Relaxed structures from a DFT study of one Al atom on free-standing graphene with a four-atom hole (one C and its three neighbours) whose 6 rim atoms each carry one H

They can include metastable forms and reference structures, such as a clean host or a free molecule. Learned potentials proposed many of the starting structures, and made any amorphous part.

A slab (AlC68H6, net moment 1 μB), relaxed in r2SCAN+rVV10:
75
Lattice="14.7285 0 0 -7.3642 12.7552 0 0 0 14" pbc="T T F"
H -6.159 11.481 5.261
H 6.137 11.587 5.633
C 8.593 10.485 5.674
C 7.359 9.843 5.888
C 6.135 10.539 5.904
C -4.916 9.898 6.036
C 7.368 8.462 6.2
C 9.825 8.489 6.245
C -3.678 10.632 6.212
C 8.598 7.776 6.272
C -2.449 9.924 6.309
C 4.937 9.93 6.301
C 7.38 0.004 6.409
C 7.375 1.421 6.433
C 6.152 2.131 6.443
C 7.367 5.668 6.43
C 6.139 6.374 6.445
C 8.596 6.369 6.396
C -3.675 7.793 6.392
C 6.139 7.784 6.355
C -2.445 8.502 6.393
C 4.92 8.503 6.406
C -1.215 10.63 6.383
C -3.659 12.038 6.409
C -1.208 12.044 6.361
C -2.433 12.75 6.388
C 4.937 1.42 6.456
C 8.588 2.135 6.505
C 3.731 2.153 6.525
C 6.141 3.547 6.47
C 8.59 3.55 6.501
C 4.917 4.263 6.532
C 7.365 4.255 6.458
C 4.915 5.678 6.535
C 9.821 5.672 6.486
C -3.677 6.381 6.511
C -1.219 7.796 6.538
C 3.696 7.803 6.537
C 0.012 8.509 6.538
C 2.469 8.513 6.543
C 0.017 9.925 6.472
C 2.485 9.938 6.532
C 1.243 10.637 6.51
C 3.715 10.652 6.544
C 1.242 12.055 6.484
C 9.819 0.015 6.622
C 2.514 1.446 6.571
C 9.805 1.43 6.639
C 3.695 3.563 6.594
C 9.811 4.264 6.563
C 3.691 6.387 6.593
C 1.239 7.803 6.596
C 2.544 0.043 6.723
H 0.418 1.566 6.672
C 11.026 3.564 6.744
C 2.456 4.267 6.726
C -2.455 5.677 6.666
C 2.461 5.682 6.692
C -1.223 6.384 6.69
C 1.232 6.383 6.704
C 10.997 2.157 6.836
C 12.255 4.269 6.831
C 0.004 5.666 6.811
C 3.693 12.074 6.792
H -5.777 12.303 6.802
C 1.318 2.128 6.864
C 1.235 3.555 6.883
C 0 4.253 6.997
C -1.272 3.56 7.143
C 12.156 0.058 7.245
C 12.161 1.467 7.243
C 13.313 2.223 7.532
H 5.685 12.297 7.573
H -0.622 1.714 8.049
Al 2.082 0.995 8.739

A slab (AlC68H6, net moment 1 μB), relaxed in r2SCAN+rVV10:
75
Lattice="14.7285 0 0 -7.3642 12.7552 0 0 0 14" pbc="T T F"
H -6.187 11.423 5.631
C 8.576 10.46 6.109
H 6.138 11.578 6.189
C 7.339 9.798 6.27
C -4.896 9.872 6.434
C 6.143 10.537 6.486
C -3.69 10.622 6.621
C 8.607 7.76 6.739
C 7.364 8.439 6.674
C -4.888 8.469 6.663
H 0.413 1.606 6.753
C -2.462 9.921 6.789
C 4.913 9.919 6.846
C -3.688 12.063 6.753
C 4.921 0.009 6.855
C 2.522 0.078 6.862
C 8.6 6.365 6.925
C -3.668 7.782 6.853
C 6.13 7.777 6.886
C -2.447 8.5 6.875
C 4.903 8.498 6.931
C -1.226 10.631 6.897
C -1.22 12.051 6.893
H -5.809 12.384 6.94
C 7.37 0.005 6.987
C 4.931 1.427 6.967
C 7.371 1.424 7.025
C 2.514 1.468 6.955
C 6.153 2.135 7.019
C 1.305 2.168 6.974
C 3.731 2.162 7.019
C 7.369 5.669 6.999
C 9.826 5.667 7.017
C -3.675 6.372 7.006
C 6.139 6.375 7.011
C -1.223 7.794 7.031
C 0.004 9.925 7.007
C 8.586 2.136 7.107
C 8.591 3.55 7.096
C 3.701 3.567 7.106
C 6.145 3.551 7.061
C 4.923 4.268 7.096
C 7.368 4.257 7.055
C 9.814 4.262 7.129
C 4.914 5.677 7.101
C 3.687 6.383 7.14
C 1.23 7.797 7.114
C 3.683 7.798 7.079
C 0.003 8.505 7.053
C 2.46 8.509 7.09
C 2.476 9.932 7.098
C 1.234 10.635 7.073
C 3.709 10.641 7.105
C 1.233 12.053 7.065
C 9.815 0.012 7.199
C 9.805 1.429 7.224
C 1.236 3.539 7.202
C 2.468 4.263 7.194
C -2.454 5.67 7.154
C -0.001 5.66 7.249
C 2.461 5.676 7.202
C -1.226 6.381 7.162
C 1.229 6.379 7.185
C 11.029 3.563 7.285
C 12.259 4.265 7.323
C 3.69 12.071 7.336
C 11.002 2.156 7.384
C -0.006 4.246 7.366
C -1.256 3.551 7.558
C 12.166 0.06 7.737
C 12.186 1.465 7.73
C 13.363 2.207 7.942
H 5.71 12.311 8.033
Al 7.635 10.527 8.342
H -0.518 1.692 8.369

A slab (AlC68H6, net moment 1 μB), relaxed in r2SCAN+rVV10:
75
Lattice="14.7285 0 0 -7.3642 12.7552 0 0 0 14" pbc="T T F"
H -6.354 11.296 5.69
H -5.593 12.605 5.68
H 0.413 1.719 6.338
H 6.079 11.536 6.348
C 2.537 0.141 6.365
C 8.508 10.486 6.373
C -4.948 9.891 6.594
C -3.676 12.092 6.589
C 2.502 1.53 6.688
C 1.301 2.234 6.675
C 7.289 9.822 6.699
C 6.079 10.51 6.687
C -3.708 10.643 6.652
C 4.901 0.025 6.938
C 9.792 8.497 6.943
C -2.481 9.934 6.906
C -2.48 8.52 7.04
C -1.256 10.641 7.04
C 4.902 1.441 7.088
C 3.693 2.178 7.058
C 1.216 3.562 7.106
C -3.711 7.805 7.072
C 8.566 7.788 7.095
C 7.323 8.467 7.068
C 4.885 9.919 7.117
C -1.251 12.064 7.072
C 7.335 0.016 7.232
C 11.016 6.393 7.231
C -1.255 7.81 7.184
C -0.028 8.518 7.215
C -0.028 9.935 7.186
C 7.335 1.431 7.299
C 6.115 2.141 7.265
C 3.668 3.574 7.252
C -0.027 4.252 7.329
C 2.438 4.275 7.268
C -2.485 5.683 7.305
C -0.029 5.669 7.319
C 9.791 5.685 7.3
C -1.257 6.391 7.285
C 1.201 6.391 7.317
C 8.566 6.387 7.268
C 1.202 7.808 7.292
C 6.102 7.79 7.261
C 2.428 8.518 7.321
C 4.88 8.505 7.277
C 2.439 9.944 7.326
C 1.2 10.646 7.29
C 3.667 10.651 7.338
C 1.199 12.064 7.31
C 9.781 0.019 7.442
C 8.554 2.144 7.398
C 6.111 3.559 7.355
C 8.56 3.56 7.402
C 4.89 4.273 7.365
C 7.334 4.268 7.387
C 9.783 4.274 7.397
C 12.238 4.273 7.437
C 2.428 5.687 7.367
C 4.883 5.682 7.411
C 7.336 5.681 7.358
C 3.654 6.392 7.409
C 6.108 6.382 7.37
C 3.652 7.807 7.372
C 9.775 1.438 7.475
C -1.264 3.548 7.539
C 11.005 3.569 7.472
C 3.658 12.074 7.547
C 10.983 2.161 7.564
C 12.193 1.463 7.81
C 12.165 0.06 7.881
C 13.395 2.188 7.874
H -0.436 1.655 8.155
H 5.711 12.306 8.163
Al -5.405 11.632 8.32

A slab (AlC68H6, net moment 1 μB), relaxed in r2SCAN+rVV10:
75
Lattice="14.7285 0 0 -7.3642 12.7552 0 0 0 14" pbc="T T F"
H -6.162 11.46 5.208
C 8.602 10.461 5.612
H 6.119 11.585 5.719
C 7.394 9.84 5.928
C -4.892 9.878 5.943
C -3.668 10.619 6.127
C 6.184 10.583 6.149
C -4.878 8.472 6.178
C 7.398 8.461 6.229
C -2.441 9.916 6.247
C 4.948 0.002 6.332
C -3.652 7.778 6.326
C 8.627 7.764 6.251
C -2.427 8.49 6.324
C -1.205 10.623 6.336
C -1.196 12.045 6.333
C -3.661 12.05 6.298
C 4.958 1.419 6.439
C 8.625 6.359 6.399
C 6.168 7.789 6.429
C 0.021 9.913 6.433
C 0.03 12.753 6.427
C 2.55 0.042 6.52
C 2.535 1.439 6.549
C 7.397 1.413 6.483
H 0.432 1.567 6.452
C 3.753 2.147 6.52
C 6.18 2.126 6.472
C 6.17 3.545 6.515
C 7.396 4.25 6.508
C 7.395 5.663 6.467
C 9.848 5.658 6.478
C -3.654 6.369 6.467
C 6.168 6.377 6.5
C -1.205 7.786 6.467
C 0.025 8.498 6.482
C 4.943 8.513 6.509
C 4.952 9.935 6.464
C 1.253 10.626 6.504
C 1.253 12.042 6.513
C 1.329 2.142 6.602
C 8.621 2.122 6.595
C 8.62 3.542 6.559
C 3.724 3.555 6.589
C 9.841 4.248 6.591
C 4.95 4.261 6.559
C -2.432 5.667 6.616
C 4.944 5.675 6.578
C -1.206 6.371 6.614
C 1.253 6.37 6.647
C 3.715 6.384 6.622
C 1.254 7.79 6.56
C 3.715 7.801 6.591
C 2.483 8.507 6.559
C 2.485 9.929 6.561
C 2.491 4.254 6.691
C 0.02 5.649 6.717
C 2.486 5.671 6.676
C 3.716 10.659 6.678
C 2.466 12.744 6.74
C 9.825 1.421 6.773
C 1.26 3.526 6.752
C 11.058 3.547 6.772
C -2.445 4.261 6.819
H -5.742 12.304 6.768
C 11.035 2.142 6.934
C 0.01 4.238 6.881
C 3.661 12.041 6.978
C -1.243 3.562 7.086
C 12.202 1.476 7.389
C 13.358 2.216 7.531
C 12.102 0.017 7.748
H -0.522 1.75 8.01
Al 6.492 11.756 8.04
H 4.375 12.729 8.792

A slab (C68H6), relaxed in r2SCAN+rVV10:
74
Lattice="14.7285 0 0 -7.3642 12.7552 0 0 0 14" pbc="T T F"
H -6.171 11.433 5.619
H 6.124 11.565 6.049
C 8.581 10.461 6.083
C 7.348 9.83 6.338
C 6.124 10.525 6.348
C -4.922 9.89 6.469
C 7.36 8.459 6.699
C 9.818 8.486 6.725
C -3.696 10.631 6.655
H 0.402 1.597 6.813
C 8.592 7.775 6.782
C -2.469 9.93 6.797
C 4.929 9.927 6.776
C -3.691 12.064 6.802
C 4.917 0.012 6.853
C 8.591 6.373 6.944
C -3.685 7.795 6.891
C 6.135 7.785 6.876
C -2.457 8.507 6.887
C 4.913 8.504 6.91
C -1.23 10.638 6.883
C -1.223 12.057 6.871
C 7.368 0.01 6.95
C 2.51 0.058 6.968
C 4.926 1.429 6.952
C 7.367 1.427 6.993
C 2.5 1.454 6.994
C 6.147 2.137 6.991
C 1.296 2.162 7.012
C 3.72 2.158 7.009
C 6.139 3.553 7.032
C 7.362 4.259 7.038
C 7.363 5.672 6.995
C 9.815 5.675 7.036
C -3.686 6.384 7.031
C 6.137 6.377 6.993
C -1.231 7.802 7.026
C 3.688 7.806 7.045
C 0 8.512 7.027
C 2.461 8.516 7.039
C 0.001 9.932 6.975
C 2.476 9.942 7.03
C 1.233 10.642 7.021
C 3.708 10.652 7.028
C 1.232 12.059 7.018
C 8.584 2.138 7.08
C 3.693 3.565 7.081
C 8.586 3.553 7.081
C 4.917 4.268 7.065
C 9.807 4.266 7.129
C 4.912 5.68 7.072
C 3.686 6.389 7.108
C 1.23 7.804 7.079
H -5.796 12.326 7.15
C 9.814 0.015 7.154
C 9.803 1.432 7.192
C 1.23 3.541 7.207
C 2.462 4.266 7.175
C -2.462 5.679 7.164
C -0.006 5.665 7.242
C 2.458 5.681 7.175
C -1.233 6.387 7.162
C 1.226 6.385 7.163
C 11.023 3.566 7.281
C 12.252 4.272 7.326
C 3.692 12.072 7.279
C 11.001 2.157 7.361
C -0.011 4.251 7.368
C -1.263 3.558 7.562
C 12.176 0.052 7.695
C 12.186 1.46 7.704
C 13.354 2.21 7.94
H 5.715 12.287 7.984
H -0.533 1.699 8.381
